Relaxed crystal structures

La5AgS8 (I-4), relaxed in r2SCANh:
{"group": "I-4", "cell": {"a": 8.703, "c": 8.783}, "sites": [["Ag", "2a", 0, 0, 0], ["La", "2c", 0, 0.5, 0.25], ["La", "8g", 0.1331, 0.2509, 0.6319], ["S", "8g", 0.0682, 0.3196, 0.9531], ["S", "8g", 0.0771, 0.1829, 0.3163]]}

KLa20Ag3S32 (I-4), relaxed in r2SCANh:
{"group": "I-4", "cell": {"a": 12.366, "c": 17.546}, "sites": [["K", "2a", 0, 0, 0], ["Ag", "2b", 0, 0, 0.5], ["Ag", "2c", 0, 0.5, 0.25], ["Ag", "2d", 0, 0.5, 0.75], ["La", "8g", 0.0582, 0.1913, 0.3144], ["La", "8g", 0.0587, 0.1962, 0.8155], ["La", "8g", 0.0591, 0.6946, 0.5655], ["La", "8g", 0.0602, 0.6876, 0.0671], ["La", "8g", 0.2491, 0.7506, 0.3763], ["S", "8g", 0.0516, 0.6298, 0.4071], ["S", "8g", 0.0535, 0.1297, 0.6593], ["S", "8g", 0.0536, 0.1303, 0.1558], ["S", "8g", 0.0553, 0.629, 0.9087], ["S", "8g", 0.121, 0.1913, 0.4759], ["S", "8g", 0.1247, 0.6943, 0.7271], ["S", "8g", 0.1268, 0.6941, 0.2267], ["S", "8g", 0.1335, 0.2062, 0.9734]]}

La20Ag3AuS32 (I-4), relaxed in r2SCANh:
{"group": "I-4", "cell": {"a": 12.299, "c": 17.597}, "sites": [["Ag", "2a", 0, 0, 0], ["Ag", "2b", 0, 0, 0.5], ["Ag", "2c", 0, 0.5, 0.25], ["La", "8g", 0.0578, 0.1915, 0.1837], ["La", "8g", 0.0583, 0.1933, 0.6842], ["La", "8g", 0.0589, 0.6905, 0.9339], ["La", "8g", 0.0592, 0.6926, 0.433], ["La", "8g", 0.2497, 0.2503, 0.8758], ["Au", "2d", 0, 0.5, 0.75], ["S", "8g", 0.0521, 0.1309, 0.8418], ["S", "8g", 0.0534, 0.1301, 0.3412], ["S", "8g", 0.0529, 0.6301, 0.0921], ["S", "8g", 0.0534, 0.6312, 0.5894], ["S", "8g", 0.1234, 0.6891, 0.7722], ["S", "8g", 0.1255, 0.1935, 0.5236], ["S", "8g", 0.126, 0.1931, 0.0239], ["S", "8g", 0.1279, 0.6946, 0.2731]]}

RbLa20Ag3S32 (I-4), relaxed in r2SCANh:
{"group": "I-4", "cell": {"a": 12.391, "c": 17.558}, "sites": [["Rb", "2a", 0, 0, 0], ["Ag", "2b", 0, 0, 0.5], ["Ag", "2c", 0, 0.5, 0.25], ["Ag", "2d", 0, 0.5, 0.75], ["La", "8g", 0.0579, 0.1913, 0.3144], ["La", "8g", 0.0584, 0.1976, 0.8154], ["La", "8g", 0.0585, 0.6957, 0.5654], ["La", "8g", 0.0603, 0.6864, 0.0675], ["La", "8g", 0.2486, 0.7507, 0.3764], ["S", "8g", 0.0513, 0.6297, 0.407], ["S", "8g", 0.0537, 0.1297, 0.6598], ["S", "8g", 0.0545, 0.1314, 0.1564], ["S", "8g", 0.0562, 0.6292, 0.9091], ["S", "8g", 0.1198, 0.1902, 0.4759], ["S", "8g", 0.1243, 0.6938, 0.7271], ["S", "8g", 0.1272, 0.694, 0.2267], ["S", "8g", 0.1361, 0.2096, 0.9725]]}

LiLa20Ag3S32 (I-4), relaxed in r2SCANh:
{"group": "I-4", "cell": {"a": 12.305, "c": 17.557}, "sites": [["Li", "2a", 0, 0, 0], ["Ag", "2b", 0, 0, 0.5], ["Ag", "2c", 0, 0.5, 0.25], ["Ag", "2d", 0, 0.5, 0.75], ["La", "8g", 0.0587, 0.1918, 0.3155], ["La", "8g", 0.0592, 0.1927, 0.8155], ["La", "8g", 0.0595, 0.6916, 0.0661], ["La", "8g", 0.0596, 0.6919, 0.5658], ["La", "8g", 0.2496, 0.7503, 0.8756], ["S", "8g", 0.0524, 0.129, 0.1572], ["S", "8g", 0.0531, 0.13, 0.6578], ["S", "8g", 0.0529, 0.6295, 0.9081], ["S", "8g", 0.053, 0.6298, 0.4079], ["S", "8g", 0.1254, 0.1942, 0.4762], ["S", "8g", 0.1251, 0.1937, 0.9762], ["S", "8g", 0.1254, 0.6943, 0.7268], ["S", "8g", 0.1259, 0.694, 0.2267]]}

La20Ag3CuS32 (I-4), relaxed in r2SCANh:
{"group": "I-4", "cell": {"a": 12.281, "c": 17.592}, "sites": [["Ag", "2a", 0, 0, 0], ["Ag", "2b", 0, 0, 0.5], ["Ag", "2c", 0, 0.5, 0.25], ["La", "8g", 0.0578, 0.1908, 0.1836], ["La", "8g", 0.0587, 0.1945, 0.6844], ["La", "8g", 0.059, 0.6927, 0.433], ["La", "8g", 0.0595, 0.6904, 0.9346], ["La", "8g", 0.2486, 0.7487, 0.6248], ["Cu", "2d", 0, 0.5, 0.75], ["S", "8g", 0.0513, 0.1309, 0.842], ["S", "8g", 0.0533, 0.6302, 0.0931], ["S", "8g", 0.0526, 0.6298, 0.5896], ["S", "8g", 0.0542, 0.13, 0.3409], ["S", "8g", 0.1188, 0.6827, 0.7719], ["S", "8g", 0.1254, 0.1934, 0.5233], ["S", "8g", 0.1257, 0.1936, 0.0238], ["S", "8g", 0.1294, 0.696, 0.2734]]}

NaLa20Ag3S32 (I-4), relaxed in r2SCANh:
{"group": "I-4", "cell": {"a": 12.327, "c": 17.543}, "sites": [["Na", "2a", 0, 0, 0], ["Ag", "2b", 0, 0, 0.5], ["Ag", "2c", 0, 0.5, 0.25], ["Ag", "2d", 0, 0.5, 0.75], ["La", "8g", 0.0585, 0.1915, 0.3149], ["La", "8g", 0.059, 0.194, 0.8156], ["La", "8g", 0.0598, 0.69, 0.0664], ["La", "8g", 0.0596, 0.6929, 0.5656], ["La", "8g", 0.2498, 0.2498, 0.6241], ["S", "8g", 0.0524, 0.6298, 0.4075], ["S", "8g", 0.0527, 0.1292, 0.1561], ["S", "8g", 0.0531, 0.1298, 0.6584], ["S", "8g", 0.0539, 0.6291, 0.9082], ["S", "8g", 0.1235, 0.193, 0.4761], ["S", "8g", 0.1253, 0.6945, 0.727], ["S", "8g", 0.1262, 0.6941, 0.2267], ["S", "8g", 0.1287, 0.1992, 0.9751]]}
